Relaxed structures: amorphous As29Si22Ge19Se30

A learned potential made each cell by melting and quenching, and DFT then relaxed it at 0 K.

A cell of the glass, with its volume free (As28Ge18Se29Si21), relaxed in r2SCAN+rVV10:
96
Lattice="13.52 0 0 0 13.52 0 0 0 13.52" pbc="T T T"
Si 0.846 4.732 0.136
As 2.217 10.465 0.106
Si 11.107 5.472 0.257
Si 8.579 2.404 0.427
Se 12.432 3.579 0.403
As 7.302 5.71 0.806
As 4.625 10.812 0.807
Se 0.966 0.437 0.893
Si 12.78 12.508 1.407
Ge 8.594 9.468 1.67
Se 11.021 8.628 1.831
Se 0.919 6.212 1.854
Ge 6.426 0.662 2.013
Ge 7.71 11.829 2.037
Si 3.209 6.517 2.139
As 11.117 0.47 2.192
Se 4.014 1.096 2.201
Ge 10.672 6.276 2.506
Se 8.14 2.432 2.65
Se 4.537 4.839 2.843
Si 8.294 6.2 2.947
As 0.041 10.972 3.059
Ge 11.263 10.383 3.547
As 9.709 12.378 3.484
As 7.494 8.311 3.626
Se 3.199 7.877 3.993
As 11.674 4.696 4.11
Si 3.278 0.249 4.19
As 3.473 11.369 4.272
Se 1.045 0.799 4.569
Ge 0.689 8.304 4.635
As 7.778 4.678 4.679
Se 1.58 4.177 4.955
Ge 3.64 5.54 5.126
Si 0.259 12.224 5.094
Ge 13.518 5.899 5.313
Si 8.993 8.737 5.475
As 11.385 8.817 5.466
As 5.609 11.455 5.46
Se 4.574 1.426 5.702
As 9.922 5.231 5.769
Ge 6.233 6.277 5.993
Si 2.026 11.166 6.178
As 8.629 10.942 6.344
Se 8.39 1.675 6.498
Se 11.99 12.589 6.518
Se 12.166 2.405 6.832
Se 1.468 9.068 6.897
Se 5.159 9.585 6.921
Si 10.043 3.227 7.005
Si 10.897 10.592 6.994
Si 4.732 13.069 6.958
As 8.145 7.298 7.3
Se 5.622 4.326 7.485
Se 13.049 5.979 7.815
Ge 2.314 5.415 7.857
Ge 7.334 9.515 7.88
Se 2.763 12.406 7.965
Si 13.067 3.748 8.451
Si 7.997 0.897 8.606
Se 1.663 3.173 8.86
Se 6.02 13.301 8.878
Se 11.146 9.889 9.18
Se 9.916 13.28 9.208
Ge 9.772 4.062 9.254
Ge 6.505 4.741 9.608
Ge 8.52 6.248 9.582
As 3.768 6.636 9.737
Se 7.999 2.638 10.212
Ge 7.561 9.898 10.257
Si 9.588 11.255 10.269
Se 11.784 3.526 10.361
As 4.354 4.425 10.682
As 5.164 9.982 10.845
As 8.927 8.063 11.3
Se 13.428 12.412 11.278
As 1.514 9.54 11.381
Se 0.479 5.803 11.595
Ge 2.449 7.32 11.646
Se 3.533 13.505 11.664
As 7.104 13.218 11.913
As 11.905 7.094 12.017
Si 5.132 11.92 12.273
As 10.046 10.81 12.545
Si 1.712 12.622 12.719
Si 12.349 11.215 12.936
As 9.018 4.588 12.956
Ge 5.384 8.815 13.023
As 4.653 4.638 13.112
As 6.413 1.671 13.198
As 13.348 8.975 13.165
Se 2.523 3.3 13.311
As 10.306 0.837 13.398
Ge 7.642 7.965 13.412
Si 3.908 6.931 13.462
Si 8.753 12.573 13.492

A cell of the glass, with its volume free (As28Ge19Se29Si22), relaxed in r2SCAN+rVV10:
98
Lattice="13.5825 0 0 0 13.5825 0 0 0 13.5825" pbc="T T T"
Si 12.433 4.519 0.002
As 12.541 0.066 0.087
As 4.249 5.233 0.239
Se 8.545 4.166 0.523
As 6.392 11.411 0.452
Si 12.141 11.362 0.578
Si 9.507 6.196 0.747
Si 10.612 1.195 0.898
Se 7.834 7.722 0.895
As 0.677 7.121 1.158
As 4.501 8.402 1.271
Se 8.642 0.321 1.628
Si 2.983 6.661 1.61
Ge 0.828 9.534 1.588
Ge 3.118 10.368 1.577
Se 5.193 2.4 1.96
Se 1.29 2.578 2.012
Si 13.314 0.911 2.177
Si 13.015 3.992 2.256
Ge 3.656 0.552 2.367
Se 10.492 6.342 2.792
Se 5.75 12.455 2.781
As 11.441 2.232 2.949
As 12.625 10.701 2.883
Si 0.43 5.991 3.237
Ge 8.322 7.275 3.222
Si 4.052 11.113 3.646
Se 2.671 5.594 3.669
As 0.439 12.669 3.683
Se 6.468 5.965 3.993
Se 8.473 9.334 4.347
As 7.486 2.329 4.549
As 3.376 1.213 4.796
Se 4.855 9.335 4.813
As 10.27 12.864 4.75
Se 13.071 7.203 4.902
Si 2.711 12.539 5.028
Si 12.508 13.507 5.353
Si 5.616 1.062 5.603
Si 6.922 4.43 5.638
As 13.004 2.235 5.673
Ge 9.269 1.186 6.013
Se 9.856 6.248 6.024
Ge 1.531 7.128 6.26
As 6.349 12.501 6.313
Si 9.18 8.411 6.357
Ge 2.983 9.231 6.354
Ge 1.962 4.237 6.557
As 4.713 4.542 6.666
Se 11.16 9.434 6.776
Si 10.655 11.665 6.845
As 11.071 2.454 7.217
As 2.49 11.645 7.229
As 1.358 1.645 7.263
As 8.498 4.864 7.42
As 12.855 12.352 7.364
Ge 5.236 2.33 7.574
Si 7.857 0.162 7.667
As 7.513 8.71 8.031
As 4.627 12.492 8.091
Se 0.427 8.433 8.376
Si 11.96 0.641 8.536
As 4.05 7.994 8.462
Si 5.056 5.838 8.644
Ge 9.209 12.143 8.72
Si 7.359 6.454 8.813
As 7.317 2.127 8.857
Se 1.544 4.894 8.972
Se 11.329 6.398 9.208
Si 2.041 7.188 9.285
Se 0.185 1.685 9.412
As 3.666 1.839 9.362
Ge 5.189 10.31 9.686
Ge 8.704 10.011 9.86
Ge 3.7 4.24 10.103
As 10.629 13.325 10.319
As 5.766 1.058 10.474
Se 12.182 11.48 10.453
Se 10.234 3.169 10.793
Si 10.148 5.459 10.864
Ge 12.506 7.841 10.861
Se 7.923 6.133 11.008
Se 3.26 10.698 11.183
Ge 10.771 9.703 11.264
Se 6.955 10.228 11.472
Se 2.117 7.31 11.62
Se 6.022 2.986 11.947
Se 0.408 3.775 12.096
Ge 2.542 4.95 12.18
Ge 4.674 7.44 12.462
Se 3.55 0.42 12.838
As 11.251 6.436 12.766
Se 0.239 10.352 12.989
Ge 10.494 3.125 13.153
Ge 4.03 11.656 13.207
As 7.368 13.495 13.163
Si 5.514 1.437 13.545
Se 10.107 10.537 13.515

A cell of the glass, with its volume free (As30Ge19Se31Si22), relaxed in r2SCAN+rVV10:
102
Lattice="13.7467 0 0 0 13.7467 0 0 0 13.7467" pbc="T T T"
Ge 11.69 11.954 0.003
Se 12.751 2.551 0.306
As 11.95 5.651 0.859
Ge 7.329 5.781 0.851
Si 10.765 1.639 1.02
Ge 7.613 3.353 1.041
As 5.663 1.766 1.258
Ge 4.976 6.45 1.317
Ge 13.162 10.192 1.262
As 4.283 12.058 1.447
Ge 0.661 6.122 1.637
Ge 9.541 9.026 1.622
Se 9.914 11.846 1.751
Si 2.046 12.75 1.758
Si 3.238 9.921 1.991
As 11.963 13.691 2.23
Ge 13.264 2.093 2.617
As 9.5 2.893 2.603
As 8.836 6.703 2.582
Se 6.9 10.507 2.649
As 7.193 0.456 2.718
Se 3.868 4.742 2.734
Si 10.57 5.026 2.668
Se 11.743 8.961 2.911
As 1.2 10.811 2.873
As 4.469 8.164 3.108
As 1.526 0.786 3.283
Si 4.854 2.753 3.26
Si 5.748 12.378 3.272
As 0.072 4.269 3.651
Se 0.813 7.517 3.795
As 6.878 2.18 4.506
As 11.856 5.531 4.635
As 11.711 13.111 4.646
As 3.256 1.707 4.743
Se 7.644 6.869 4.707
Si 2.866 7.492 4.741
Ge 6.183 9.222 4.706
Ge 11.571 10.629 4.779
As 9.176 10.293 5.2
Si 0.221 13.643 5.173
Ge 1.405 3.228 5.509
As 9.791 7.916 5.543
Se 5.184 12.409 5.497
As 3.331 9.406 6.035
Si 6.461 0.485 6.1
Se 1.741 12.333 6.13
As 3.989 5.944 6.208
Se 10.609 4.279 6.281
As 12.866 9.227 6.287
Se 13.556 1.747 6.481
As 8.749 13.584 6.513
Ge 2.13 4.808 7.259
Se 0.403 6.434 7.311
Ge 1.189 10.258 7.374
As 8.641 11.26 7.406
Se 6.166 3.753 7.632
Si 4.013 7.841 7.699
As 9.57 7.877 7.945
As 5.747 1.414 8.223
Se 6.283 8.021 8.151
Si 11.487 9.317 8.213
Ge 10.593 5.656 8.267
As 10.899 11.646 8.421
Si 8.026 0.775 8.594
Se 9.746 2.278 8.741
Se 4.344 11.4 8.693
Ge 2.731 13.381 9.044
Se 3.049 4.011 9.335
Ge 12.8 6.243 9.263
Si 9.241 4.287 9.744
Si 6.922 4.478 9.69
As 2.761 7.99 9.773
Se 0.985 11.667 9.99
Si 6.372 6.738 10.07
Se 12.553 8.503 10.071
Si 2.883 10.371 10.06
Se 7.708 12.942 10.225
Se 0.496 1.473 10.536
Si 9.905 12.27 10.516
Si 1.383 3.559 10.855
Se 8.253 7.672 11.069
Se 3.978 0.171 11.282
Se 11.122 0.277 11.302
Se 13.665 5.257 11.276
Si 4.604 7.665 11.306
Se 6.258 3.089 11.408
As 10.001 4.306 12.002
Si 2.116 0.993 12.138
Se 5.622 9.581 12.131
Se 9.67 10.747 12.206
As 3.536 10.77 12.29
Si 8.274 2.791 12.555
Si 8.931 6.316 12.786
Se 2.405 3.176 12.889
Ge 9.411 0.697 12.971
As 3.44 6.59 13.105
Se 1.003 13.185 13.507
As 10.745 7.596 13.646
Ge 2.645 8.891 13.622
Se 0.301 8.387 13.65
Ge 8.209 12.291 13.694

A cell of the glass, with its volume free (As28Ge19Se29Si22), relaxed in r2SCAN+rVV10:
98
Lattice="13.6563 0 0 0 13.6563 0 0 0 13.6563" pbc="T T T"
Ge 8.217 9.171 0.019
Ge 7.332 13.377 0.087
Si 10.169 7.855 0.209
Se 3.813 8.686 0.431
As 0.451 12.002 0.533
As 5.823 1.734 0.737
Si 10.101 5.591 0.788
As 10.196 12.58 0.798
Se 2.944 5.157 1.205
Se 0.202 2.027 1.408
Ge 7.762 5.102 1.418
Si 13.079 7.219 1.588
Se 11.64 8.988 1.558
Si 5.207 10.136 1.576
Si 3.038 7.288 2.057
As 12.24 12.119 2.151
As 3.965 1.21 2.289
Se 11.883 5.377 2.287
As 7.325 9.382 2.316
Ge 7.324 2.849 2.498
Ge 6.755 6.968 2.753
Si 12.596 0.787 2.869
Se 10.546 1.989 3.02
Se 1.044 7.819 3.122
Se 7.311 12.841 3.104
Se 3.938 11.013 3.275
Si 3.512 4.785 3.422
Si 5.043 13.022 3.412
Si 5.054 3.012 3.497
As 4.503 6.951 3.912
As 1.375 4.456 4.522
Se 7.86 6.38 4.894
Se 1.11 12.275 4.863
Ge 13.471 0.681 5.187
Si 10.162 1.682 5.25
Se 10.721 13.105 5.222
Ge 7.454 13.254 5.516
Ge 4.375 2.181 5.621
As 1.885 2.303 5.562
Se 9.097 9.691 5.584
Se 4.902 13.381 5.738
Se 8.033 1.898 5.987
Se 12.974 7.228 6.048
Ge 2.924 7.481 6.196
Se 11.357 3.256 6.396
Si 7.601 8.135 6.363
Si 1.11 5.85 6.53
As 5.642 9.38 6.827
As 12.182 10.634 6.877
Si 0.706 11.581 6.989
Ge 8.493 11.453 7.075
Se 2.271 9.856 7.192
Ge 10.938 6.85 7.397
As 10.747 12.554 7.604
Se 5.109 3.029 7.67
Si 1.335 2.735 7.871
As 13.287 1.002 8.137
Ge 4.598 7.521 8.161
As 8.323 7.191 8.434
As 0.84 4.838 8.592
As 6.624 10.823 8.557
Si 10.828 3.323 8.692
Ge 11.575 9.073 8.685
Si 1.229 13.04 8.767
Si 3.358 2.209 8.915
Se 3.492 13.572 8.863
As 6.34 5.88 9.077
As 8.555 3.393 9.38
As 11.586 5.445 9.395
Ge 1.868 9.548 9.528
Se 13.648 8.041 9.771
Ge 7.983 9.202 9.862
As 12.174 1.988 10.154
Se 3.708 8.291 10.261
As 10.681 0.044 10.621
Si 9.494 5.257 10.704
Ge 10.192 9.967 10.699
Ge 1.098 11.588 10.666
Se 3.923 3.342 10.863
Ge 8.796 1.647 11.045
Se 6.72 0.259 11.19
Si 7.351 6.246 11.306
As 10.846 7.774 11.642
Se 3.214 11.538 11.685
Se 1.258 1.071 11.766
As 6.703 8.45 11.855
Si 13.012 8.581 11.986
Ge 4.791 1.504 12.147
As 12.922 11.029 12.196
As 10.781 4.296 12.546
As 9.083 11.245 12.639
Si 11.092 0.509 12.931
Se 6.575 4.812 12.946
As 3.026 13.553 12.975
Se 0.483 6.98 13.187
As 9.521 2.333 13.324
Si 13.42 0.508 13.425
Se 5.525 11.652 13.573

A cell of the glass, with its volume free (As30Ge19Se31Si22), relaxed in r2SCAN+rVV10:
102
Lattice="13.7905 0 0 0 13.7905 0 0 0 13.7905" pbc="T T T"
Se 3.574 9.007 0.023
Ge 3.936 3.011 0.142
As 13.04 4.145 0.303
Ge 11.79 8.28 0.355
As 3.26 5.265 0.569
Se 10.441 11.542 0.714
Si 8.367 12.607 0.725
Se 6.602 11.254 1.09
Si 10.251 1.339 1.549
Se 0.486 7.425 1.474
As 9.812 3.655 1.597
Se 0.318 0.717 1.689
Se 9.78 7.891 1.799
Ge 1.081 5.006 1.875
Se 4.582 1.842 2.145
Se 8.404 0.339 2.416
As 12.046 3.989 2.579
Se 6.729 5.173 2.568
Si 12.288 1.519 2.785
As 0.555 10.835 3.077
Ge 7.404 10.394 3.167
Si 5.47 3.517 3.481
Si 8.434 3.908 3.475
Si 0.425 8.458 3.515
Se 5.626 8.792 3.504
Si 9.612 9.462 3.455
Se 4.093 12.185 3.562
As 10.575 11.578 4.172
Se 3.653 4.554 4.453
As 2.291 7.516 4.638
Se 12.281 7.795 4.554
Si 12.858 11.618 4.729
As 1.668 1.08 4.755
As 7.104 2.405 4.811
Ge 2.231 11.344 4.791
Ge 13.047 0.317 4.917
Se 7.428 12.082 4.948
Se 9.71 4.895 5.095
Se 8.816 8.211 5.204
Si 5.306 11.582 5.399
Se 0.101 4.491 5.523
As 5.347 9.243 5.854
Si 2.996 9.377 5.884
Si 2.363 13.235 6.318
Ge 2.068 2.925 6.364
Si 7.938 4.108 6.364
Se 9.678 1.193 6.477
Ge 1.051 6.603 6.548
Ge 4.553 4.886 6.677
Ge 12.938 8.383 6.8
As 10.559 11.343 6.806
Se 6.659 5.939 6.95
Si 11.904 1.115 6.957
Si 9.594 9.18 7.106
As 13.002 10.896 7.066
As 4.599 12.979 7.176
Se 4.815 2.605 7.342
Ge 12.951 3.222 7.318
As 10.967 7.408 7.833
Si 9.281 2.955 7.962
Se 2.851 5.892 8.046
Se 2.35 9.572 8.093
As 0.914 13.704 8.16
Se 7.661 9.176 8.319
As 11.181 4.332 8.581
As 1.185 2.307 8.796
Ge 3.685 11.454 8.852
Se 11.858 0.733 9.333
As 9.58 12.342 9.29
Ge 3.71 2.687 9.5
Se 8.337 2.295 9.961
Ge 7.849 10.84 10.02
Si 2.01 12.743 10.035
As 5.107 8.162 10.143
Si 10.847 7.449 10.212
As 8.946 5.983 10.311
As 12.121 2.966 10.384
As 5.136 10.579 10.637
As 11.314 11.3 10.629
As 5.129 1.024 10.707
As 4.719 4.611 10.736
Se 12.719 6.359 11.06
As 0.816 11.024 11.157
Ge 7.262 7.529 11.274
Si 10.028 2.837 11.469
Si 3.147 0.241 11.695
Ge 10.681 9.216 11.833
As 2.8 5.696 11.974
Se 8.286 9.599 12.126
As 5.742 2.919 12.247
Ge 3.143 10.697 12.217
Si 4.354 7.446 12.323
Se 2.018 2.085 12.5
As 9.443 4.946 12.545
Se 8.09 13.657 12.542
Si 11.521 12.509 12.663
Ge 10.322 0.866 12.909
Ge 13.521 1.013 13.102
Si 11.663 5.926 13.133
Se 6.28 6.553 13.23
As 0.053 12.22 13.219
Se 3.606 12.695 13.483

A cell of the glass, with its volume free (As28Ge19Se29Si22), relaxed in r2SCAN+rVV10:
98
Lattice="13.5161 0 0 0 13.5161 0 0 0 13.5161" pbc="T T T"
Se 3.001 1.275 0.146
Se 11.629 6.624 0.441
As 6.901 8.722 0.52
Ge 3.849 6.108 0.747
As 10.031 3.507 0.831
As 7.719 6.381 0.809
Si 1.581 11.961 0.809
Ge 1.278 6.69 0.914
As 6.463 12.323 1.007
As 6.673 1.277 1.171
Ge 0.213 4.493 1.27
Ge 9.281 1.088 1.437
Se 13.346 10.726 1.695
Si 9.835 6.989 1.754
Ge 2.816 13.431 2.238
Se 2.285 3.619 2.439
As 11.831 3.422 2.548
Si 5.914 8.676 2.698
Se 9.656 9.051 2.716
Si 4.865 12.272 2.753
Se 4.914 6.637 2.898
Se 4.193 10.121 3.201
Se 0.979 7.228 3.253
Ge 10.522 5.335 3.398
Si 6.889 1.406 3.516
Ge 0.903 0.639 3.584
Se 9.166 1.466 4.032
Si 13.377 10.919 4.03
Se 6.37 3.567 4.072
Si 7.824 8.611 4.145
Ge 1.757 5.134 4.211
Ge 8.656 4.027 4.533
Se 11.521 12.399 4.523
Se 5.795 13.258 4.649
Se 1.695 12.004 4.802
Ge 11.598 9.677 5.222
As 7.474 6.61 5.287
Se 11.436 6.554 5.259
Se 8.115 10.531 5.44
As 0.047 3.809 5.45
Si 1.488 1.899 5.576
As 3.584 5.887 5.748
As 2.14 7.832 6.279
As 3.704 2.42 6.353
Si 9.441 6.442 6.439
Si 12.173 12.57 6.749
Se 9.292 4.231 7.143
Si 0.526 0.438 7.163
Se 4.613 10.457 7.203
Si 0.896 4.718 7.42
Se 12.777 10.481 7.368
As 3.23 4.45 7.715
As 0.35 6.977 7.741
Ge 8.383 9.808 7.685
As 10.163 13.456 7.834
Si 3.482 8.657 8.035
Se 9.819 7.9 8.161
Si 3.718 1.026 8.275
As 2.132 12.717 8.47
Se 5.779 13.485 8.548
As 5.341 7.343 8.721
Ge 6.183 9.624 8.818
As 9.681 11.389 9.076
Ge 13.308 1.462 9.187
Se 13.23 3.878 9.25
Ge 10.849 4.748 9.261
Ge 7.835 1.961 9.365
Se 6.182 3.805 9.67
Se 2.161 9.37 9.757
Si 11.136 0.739 9.913
Si 1.318 7.246 9.937
Ge 11.623 9.553 10.036
As 3.549 2.169 10.432
As 1.608 0.575 10.567
As 10.136 2.764 10.677
Ge 5.256 0.402 10.913
Si 4.65 6.669 10.888
As 8.21 8.393 10.913
Si 8.194 12.053 10.888
Se 12.79 7.24 10.981
As 2.589 5.69 11.09
Se 13.096 11.301 11.148
As 6.449 10.439 11.157
As 7.592 0.765 11.571
Si 6.196 5.093 11.556
Si 11.428 12.717 11.731
As 8.366 6.087 11.977
As 10.095 9.244 12.203
Se 0 3.783 12.497
Ge 4.82 12.084 12.581
Si 11.513 2.703 12.696
As 9.56 11.585 12.738
Si 1.029 0.242 12.939
Se 4.745 8.031 12.907
Se 2.894 10.71 12.896
Ge 13.213 8.418 13.202
Se 5.191 4.174 13.41
As 12.211 0.583 13.51
